Relaxed crystal structures

Ca5Cu6PbP6 (P-31m), relaxed in r2SCAN:
{"group": "P-31m", "cell": {"a": 6.923, "c": 8.09}, "sites": [["Pb", "1a", 0, 0, 0], ["Ca", "2c", "1/3", "2/3", 0], ["Ca", "1b", 0, 0, 0.5], ["Ca", "2d", "1/3", "2/3", 0.5], ["Cu", "6k", 0.3283, 0, 0.2502], ["P", "6k", 0.6606, 0, 0.2578]]}

CuBeP (F-43m), relaxed in HSEsol:
{"group": "F-43m", "cell": {"a": 5.307}, "sites": [["P", "4a", 0, 0, 0], ["Be", "4c", 0.25, 0.25, 0.25], ["Cu", "4d", 0.75, 0.75, 0.75]]}

CuBeP (P4/nmm), relaxed in r2SCAN:
{"group": "P4/nmm", "origin": 2, "cell": {"a": 3.728, "c": 5.384}, "sites": [["Be", "2a", 0.75, 0.25, 0], ["Cu", "2b", 0.75, 0.25, 0.5], ["P", "2c", 0.25, 0.25, 0.2223]]}

Cu3GaP2 (I-42d), relaxed in HSEsol:
{"group": "I-42d", "cell": {"a": 5.581, "c": 11.048}, "sites": [["Ga", "4a", 0, 0, 0], ["Cu", "4b", 0, 0, 0.5], ["Cu", "8c", 0, 0, 0.2538], ["P", "8d", 0.2469, 0.25, 0.125]]}

TaCu7P4 (P-43m), relaxed in r2SCAN:
{"group": "P-43m", "cell": {"a": 5.543}, "sites": [["Ta", "1a", 0, 0, 0], ["Cu", "3d", 0.5, 0, 0], ["Cu", "3c", 0, 0.5, 0.5], ["Cu", "1b", 0.5, 0.5, 0.5], ["P", "4e", 0.2506, 0.2506, 0.2506]]}

VCu7P4 (P-43m), relaxed in r2SCAN:
{"group": "P-43m", "cell": {"a": 5.467}, "sites": [["V", "1a", 0, 0, 0], ["Cu", "3d", 0.5, 0, 0], ["Cu", "3c", 0, 0.5, 0.5], ["Cu", "1b", 0.5, 0.5, 0.5], ["P", "4e", 0.2443, 0.2443, 0.2443]]}

Mg3Cu4CdP4 (Pm), relaxed in HSEsol:
{"group": "Pm", "cell": {"a": 6.529, "b": 3.847, "c": 7.088, "beta": 89.65}, "sites": [["Cd", "1a", 0.03, 0, 0.68], ["Mg", "1a", 0.5307, 0, 0.8245], ["Mg", "1b", 0.9654, 0.5, 0.3217], ["Mg", "1b", 0.4722, 0.5, 0.1855], ["Cu", "1a", 0.1215, 0, 0.0642], ["Cu", "1a", 0.6196, 0, 0.4397], ["Cu", "1b", 0.8724, 0.5, 0.9393], ["Cu", "1b", 0.3684, 0.5, 0.5658], ["P", "1a", 0.7528, 0, 0.1257], ["P", "1a", 0.2553, 0, 0.3772], ["P", "1b", 0.2496, 0.5, 0.89], ["P", "1b", 0.7353, 0.5, 0.6224]]}

Mg7Cu8CdP8 (Pm), relaxed in r2SCAN:
{"group": "Pm", "cell": {"a": 6.538, "b": 7.697, "c": 7.093, "beta": 89.8}, "sites": [["Cd", "1a", 0.0313, 0, 0.6771], ["Mg", "1b", 0.0295, 0.5, 0.6845], ["Mg", "1a", 0.5301, 0, 0.8226], ["Mg", "1b", 0.5316, 0.5, 0.8228], ["Mg", "2c", 0.967, 0.2501, 0.321], ["Mg", "2c", 0.4705, 0.252, 0.1834], ["Cu", "1a", 0.123, 0, 0.0603], ["Cu", "1b", 0.1213, 0.5, 0.067], ["Cu", "1a", 0.6207, 0, 0.4396], ["Cu", "1b", 0.6201, 0.5, 0.4384], ["Cu", "2c", 0.8747, 0.2505, 0.9393], ["Cu", "2c", 0.3736, 0.2527, 0.5645], ["P", "1a", 0.7535, 0, 0.124], ["P", "1b", 0.7525, 0.5, 0.1238], ["P", "1a", 0.2587, 0, 0.3734], ["P", "1b", 0.2499, 0.5, 0.3827], ["P", "2c", 0.2485, 0.2546, 0.8852], ["P", "2c", 0.7403, 0.2539, 0.622]]}

Mg7Cu8CdP8 (Pm), relaxed in r2SCAN:
{"group": "Pm", "cell": {"a": 13.084, "b": 3.847, "c": 7.089, "beta": 89.74}, "sites": [["Cd", "1a", 0.0147, 0, 0.6794], ["Mg", "1a", 0.5148, 0, 0.6821], ["Mg", "1a", 0.266, 0, 0.8245], ["Mg", "1a", 0.7645, 0, 0.8195], ["Mg", "1b", 0.4843, 0.5, 0.3212], ["Mg", "1b", 0.9825, 0.5, 0.3196], ["Mg", "1b", 0.2367, 0.5, 0.1858], ["Mg", "1b", 0.7338, 0.5, 0.1801], ["Cu", "1a", 0.061, 0, 0.0641], ["Cu", "1a", 0.5615, 0, 0.0622], ["Cu", "1a", 0.3134, 0, 0.4419], ["Cu", "1a", 0.8067, 0, 0.435], ["Cu", "1b", 0.4372, 0.5, 0.941], ["Cu", "1b", 0.937, 0.5, 0.9363], ["Cu", "1b", 0.1908, 0.5, 0.5653], ["Cu", "1b", 0.6821, 0.5, 0.5619], ["P", "1a", 0.3772, 0, 0.1244], ["P", "1a", 0.8757, 0, 0.122], ["P", "1a", 0.1292, 0, 0.3777], ["P", "1a", 0.6247, 0, 0.378], ["P", "1b", 0.1269, 0.5, 0.889], ["P", "1b", 0.6218, 0.5, 0.8806], ["P", "1b", 0.3736, 0.5, 0.6241], ["P", "1b", 0.8663, 0.5, 0.6181]]}

Mg7Cu8CdP8 (P-4m2), relaxed in r2SCAN:
{"group": "P-4m2", "cell": {"a": 8.348, "c": 5.648}, "sites": [["Cd", "1a", 0, 0, 0], ["Mg", "1b", 0.5, 0.5, 0], ["Mg", "2g", 0, 0.5, -0.0058], ["Mg", "4h", 0.248, 0.248, 0], ["Cu", "1d", 0, 0, 0.5], ["Cu", "1c", 0.5, 0.5, 0.5], ["Cu", "2g", 0, 0.5, 0.4825], ["Cu", "4i", 0.2508, 0.2508, 0.5], ["P", "4j", 0.2563, 0, 0.2773], ["P", "4k", 0.2505, 0.5, 0.2649]]}
